Relaxed structures: P41212 TeO2(100) on Fm-3m MgS(100)

3 cells of TeO2(100) on 8 of MgS(100), with [001] along [011]; the film is strained by +2.3% and −3.6% in the plane and +0.1% along its normal. The learned potential PET-MAD placed the film on the substrate, for up to three pairs of terminations. DFT then relaxed up to 6 Å on each side of the interface, with the rest of the substrate held and the rest of the film rigid, and the same atoms of each slab alone.

The interface (56 Mg, 96 O, 56 S and 48 Te atoms), relaxed in r2SCAN+rVV10:
256
Lattice="7.3259 0 0 0 14.6518 0 0 0 50.4" pbc="T T F"
S 1.83 1.828 6.708
S 5.493 1.828 6.708
S 1.83 5.491 6.708
S 5.493 5.491 6.708
S 1.83 9.153 6.708
S 5.493 9.153 6.708
S 1.83 12.816 6.708
S 5.493 12.816 6.708
Mg 3.66 -0.001 6.891
Mg 7.323 -0.001 6.891
Mg 3.66 3.662 6.891
Mg 7.323 3.662 6.891
Mg 3.66 7.325 6.891
Mg 7.323 7.325 6.891
Mg 3.66 10.988 6.891
Mg 7.323 10.988 6.891
Mg 1.831 1.831 9.319
Mg 5.494 1.831 9.319
Mg 1.831 5.494 9.319
Mg 5.494 5.494 9.319
Mg 1.831 9.156 9.319
Mg 5.494 9.156 9.319
Mg 1.831 12.819 9.319
Mg 5.494 12.819 9.319
S -0.001 3.66 9.399
S 3.662 3.66 9.399
S -0.001 7.323 9.399
S 3.662 7.323 9.399
S -0.001 10.986 9.399
S 3.662 10.986 9.399
S -0.001 14.649 9.399
S 3.662 14.649 9.399
Mg 0 0 11.963
Mg 3.663 0 11.963
S 1.831 1.831 11.963
S 5.494 1.831 11.963
Mg 0 3.663 11.963
Mg 3.663 3.663 11.963
S 1.831 5.494 11.963
S 5.494 5.494 11.963
Mg 0 7.326 11.963
Mg 3.663 7.326 11.963
S 1.831 9.157 11.963
S 5.494 9.157 11.963
Mg 0 10.989 11.963
Mg 3.663 10.989 11.963
S 1.831 12.82 11.963
S 5.494 12.82 11.963
S 0 0 14.553
S 3.663 0 14.553
Mg 1.831 1.831 14.553
Mg 5.494 1.831 14.553
S 0 3.663 14.553
S 3.663 3.663 14.553
Mg 1.831 5.494 14.553
Mg 5.494 5.494 14.553
S 0 7.326 14.553
S 3.663 7.326 14.553
Mg 1.831 9.157 14.553
Mg 5.494 9.157 14.553
S 0 10.989 14.553
S 3.663 10.989 14.553
Mg 1.831 12.82 14.553
Mg 5.494 12.82 14.553
Mg 0 0 17.143
Mg 3.663 0 17.143
S 1.831 1.831 17.143
S 5.494 1.831 17.143
Mg 0 3.663 17.143
Mg 3.663 3.663 17.143
S 1.831 5.494 17.143
S 5.494 5.494 17.143
Mg 0 7.326 17.143
Mg 3.663 7.326 17.143
S 1.831 9.157 17.143
S 5.494 9.157 17.143
Mg 0 10.989 17.143
Mg 3.663 10.989 17.143
S 1.831 12.82 17.143
S 5.494 12.82 17.143
S 0.009 0.004 19.657
S 3.649 0.008 19.7
Mg 1.847 1.829 19.736
Mg 5.474 1.816 19.742
S 0.015 3.651 19.695
S 3.657 3.657 19.741
S 3.677 7.314 19.745
S 3.667 10.967 19.725
Mg 1.839 5.517 19.76
Mg 5.509 5.497 19.787
S 0.011 7.308 19.807
Mg 5.53 9.142 19.831
Mg 1.811 9.15 19.78
S 0.003 10.991 19.777
Mg 1.845 12.793 19.771
Mg 5.482 12.798 19.757
Mg 7.284 3.559 22.137
Mg 7.306 14.568 22.067
Mg 3.689 11.004 22.243
Mg 3.66 14.638 22.225
S 5.498 1.763 22.349
Mg 3.701 3.614 22.282
Mg 3.714 7.341 22.278
S 5.45 12.869 22.346
S 5.513 5.377 22.417
S 1.914 5.478 22.398
S 5.478 9.136 22.441
S 1.883 9.159 22.389
Mg 7.265 11.115 22.417
S 1.868 12.881 22.367
S 1.808 1.839 22.452
Mg 7.258 7.306 22.542
O 0.01 11.153 24.402
O 7.233 6.912 24.625
Te 0.496 5.181 24.974
Te 0.312 0.58 25.056
Te 0.78 9.664 25.129
O 6.876 2.261 25.332
O 4.054 8.225 25.95
O 4.093 13.189 25.934
O 1.895 0.835 26.005
O 4.121 3.333 26.031
O 1.908 5.652 26.146
O 2.014 10.551 26.262
O 6.543 4.789 26.406
O 6.637 9.442 26.418
O 6.8 14.168 26.418
Te 5.673 3.116 26.984
Te 5.545 7.91 26.951
Te 5.485 12.754 27.014
Te 2.157 12.319 27.233
Te 2.245 2.563 27.258
Te 2.164 7.376 27.262
O 3.652 1.563 28.009
O 3.649 6.518 28.038
O 3.715 11.52 28.023
O 0.829 1.932 28.413
O 5.262 4.386 28.523
O 0.774 6.839 28.453
O 5.227 9.124 28.462
O 0.806 11.732 28.457
O 5.236 14.039 28.455
O 2.504 3.998 28.831
O 2.466 8.913 28.822
O 2.442 13.8 28.843
Te 3.848 0.148 29.567
Te 0.257 0.373 29.612
Te 3.872 5.039 29.61
Te 0.235 5.231 29.646
Te 3.873 9.882 29.585
Te 0.256 10.13 29.621
O 6.154 1.488 30.213
O 6.141 6.356 30.239
O 6.132 11.223 30.2
O 1.617 0.856 30.839
O 1.617 5.74 30.839
O 1.617 10.624 30.839
O 4.28 3.411 30.86
O 4.28 8.295 30.86
O 4.28 13.179 30.86
O 7.094 3.893 31.279
O 7.094 8.777 31.279
O 7.094 13.661 31.279
Te 5.722 2.737 31.882
Te 5.722 7.621 31.882
Te 5.722 12.505 31.882
Te 2.055 2.561 32.087
Te 2.055 7.445 32.087
Te 2.055 12.329 32.087
O 3.472 1.401 32.647
O 3.472 6.285 32.647
O 3.472 11.168 32.647
O 0.648 2.022 33.226
O 5.316 4.349 33.247
O 0.648 6.907 33.226
O 5.316 9.233 33.247
O 0.648 11.79 33.226
O 5.316 14.117 33.247
O 2.505 3.865 33.67
O 2.505 8.749 33.67
O 2.505 13.633 33.67
Te 3.876 0.135 34.275
Te 3.876 5.019 34.275
Te 3.876 9.903 34.275
Te 0.215 0.311 34.476
Te 0.215 5.195 34.476
Te 0.215 10.079 34.476
O 6.128 1.484 35.028
O 6.128 6.368 35.028
O 6.128 11.252 35.028
O 1.617 0.856 35.619
O 4.28 3.411 35.641
O 1.617 5.74 35.619
O 4.28 8.295 35.641
O 1.617 10.624 35.619
O 4.28 13.179 35.641
O 7.094 3.893 36.059
O 7.094 8.777 36.059
O 7.094 13.661 36.059
Te 5.722 2.737 36.662
Te 5.722 7.621 36.662
Te 5.722 12.505 36.662
Te 2.055 2.561 36.867
Te 2.055 7.445 36.867
Te 2.055 12.329 36.867
O 3.472 1.401 37.427
O 3.472 6.285 37.427
O 3.472 11.168 37.427
O 0.648 2.022 38.006
O 5.316 4.349 38.027
O 0.648 6.907 38.006
O 5.316 9.233 38.027
O 0.648 11.79 38.006
O 5.316 14.117 38.027
O 2.502 3.825 38.512
O 2.502 8.709 38.512
O 2.502 13.593 38.512
Te 3.904 0.07 39.133
Te 3.904 4.954 39.133
Te 3.904 9.838 39.133
Te 0.219 0.338 39.235
Te 0.219 5.221 39.235
Te 0.219 10.105 39.235
O 6.141 1.414 39.936
O 6.141 6.298 39.936
O 6.141 11.182 39.936
O 1.623 0.967 40.332
O 1.623 5.851 40.332
O 1.623 10.735 40.332
O 4.402 3.438 40.47
O 4.402 8.322 40.47
O 4.402 13.206 40.47
O 7.228 3.828 40.843
O 7.228 8.712 40.843
O 7.228 13.596 40.843
Te 5.84 2.745 41.554
Te 5.84 7.629 41.554
Te 5.84 12.513 41.554
Te 1.929 2.514 41.718
Te 1.929 7.398 41.718
Te 1.929 12.282 41.718
O 3.32 1.133 42.188
O 3.32 6.016 42.188
O 3.32 10.9 42.188
O 0.502 1.956 42.72
O 0.502 6.84 42.72
O 0.502 11.724 42.72
O 5.445 4.4 42.981
O 5.445 9.284 42.981
O 5.445 14.168 42.981
O 2.745 3.492 43.51
O 2.745 8.376 43.51
O 2.745 13.26 43.51
Te 3.838 0.109 43.723
Te 3.838 4.993 43.723
Te 3.838 9.877 43.723

The strained slab of P41212 TeO2(100) alone (96 O and 48 Te atoms), relaxed in r2SCAN+rVV10:
144
Lattice="7.3259 0 0 0 14.6518 0 0 0 32" pbc="T T F"
Te 0.19 0.318 6.685
Te 0.189 5.202 6.685
Te 0.189 10.087 6.685
O 6.427 1.809 6.884
O 6.427 6.693 6.884
O 6.427 11.577 6.884
O 1.78 0.901 7.423
O 1.78 5.785 7.424
O 1.78 10.669 7.423
O 4.205 3.352 7.705
O 4.205 8.237 7.704
O 4.205 13.121 7.704
O 6.991 4.174 8.206
O 6.991 9.059 8.205
O 6.991 13.942 8.205
Te 5.627 2.786 8.689
Te 5.627 7.671 8.688
Te 5.627 12.554 8.689
Te 2.218 2.546 8.87
Te 2.218 7.431 8.869
Te 2.218 12.315 8.869
O 3.6 1.442 9.53
O 3.599 6.327 9.531
O 3.599 11.21 9.531
O 0.81 1.863 9.976
O 0.811 6.747 9.976
O 0.81 11.631 9.977
O 5.316 4.281 10.111
O 5.315 9.165 10.111
O 5.315 14.049 10.111
O 2.529 3.868 10.46
O 2.529 8.752 10.461
O 2.529 13.635 10.461
Te 3.911 0.075 11.167
Te 3.912 4.959 11.167
Te 3.911 9.843 11.167
Te 0.26 0.304 11.257
Te 0.26 5.188 11.257
Te 0.26 10.072 11.257
O 6.165 1.438 11.83
O 6.165 6.322 11.83
O 6.165 11.206 11.83
O 1.632 0.814 12.457
O 4.295 3.369 12.478
O 1.632 5.698 12.457
O 4.295 8.253 12.478
O 1.632 10.582 12.457
O 4.295 13.137 12.478
O 7.109 3.851 12.896
O 7.109 8.735 12.896
O 7.109 13.619 12.896
Te 5.737 2.695 13.499
Te 5.737 7.579 13.499
Te 5.737 12.463 13.499
Te 2.071 2.519 13.705
Te 2.071 7.403 13.705
Te 2.071 12.287 13.705
O 3.487 1.359 14.264
O 3.487 6.243 14.264
O 3.487 11.127 14.264
O 0.663 1.981 14.843
O 0.663 6.865 14.843
O 0.663 11.749 14.843
O 5.331 4.308 14.865
O 5.331 9.191 14.865
O 5.331 14.075 14.865
O 2.52 3.823 15.287
O 2.52 8.707 15.287
O 2.52 13.591 15.287
Te 3.891 0.093 15.892
Te 3.891 4.977 15.892
Te 3.891 9.861 15.892
Te 0.23 0.27 16.094
Te 0.23 5.154 16.094
Te 0.23 10.037 16.094
O 6.143 1.443 16.645
O 6.143 6.327 16.645
O 6.143 11.211 16.645
O 1.632 0.814 17.237
O 1.632 5.698 17.237
O 1.632 10.582 17.237
O 4.295 3.369 17.258
O 4.295 8.253 17.258
O 4.295 13.137 17.258
O 7.109 3.851 17.676
O 7.109 8.735 17.676
O 7.109 13.619 17.676
Te 5.737 2.695 18.279
Te 5.737 7.579 18.279
Te 5.737 12.463 18.279
Te 2.071 2.519 18.485
Te 2.071 7.403 18.485
Te 2.071 12.287 18.485
O 3.487 1.359 19.045
O 3.487 6.243 19.045
O 3.487 11.127 19.045
O 0.663 1.981 19.623
O 5.331 4.308 19.645
O 0.663 6.865 19.623
O 5.331 9.191 19.645
O 0.663 11.749 19.623
O 5.331 14.075 19.645
O 2.517 3.784 20.129
O 2.517 8.668 20.129
O 2.517 13.551 20.129
Te 3.919 0.029 20.751
Te 3.919 4.912 20.751
Te 3.919 9.796 20.751
Te 0.234 0.296 20.853
Te 0.234 5.18 20.853
Te 0.234 10.064 20.853
O 6.156 1.372 21.554
O 6.156 6.256 21.554
O 6.156 11.14 21.554
O 1.638 0.925 21.95
O 1.638 5.809 21.95
O 1.638 10.693 21.95
O 4.417 3.396 22.087
O 4.417 8.28 22.087
O 4.417 13.164 22.087
O 7.243 3.786 22.461
O 7.243 8.67 22.461
O 7.243 13.554 22.461
Te 5.855 2.703 23.172
Te 5.855 7.587 23.172
Te 5.855 12.471 23.172
Te 1.944 2.472 23.336
Te 1.944 7.356 23.336
Te 1.944 12.24 23.336
O 3.335 1.091 23.806
O 3.335 5.975 23.806
O 3.335 10.858 23.806
O 0.517 1.914 24.337
O 0.517 6.798 24.337
O 0.517 11.682 24.337
O 5.46 4.358 24.599
O 5.46 9.242 24.599
O 5.46 14.126 24.599
O 2.76 3.45 25.127
O 2.76 8.334 25.127
O 2.76 13.218 25.127
Te 3.853 0.067 25.34
Te 3.853 4.951 25.34
Te 3.853 9.835 25.34
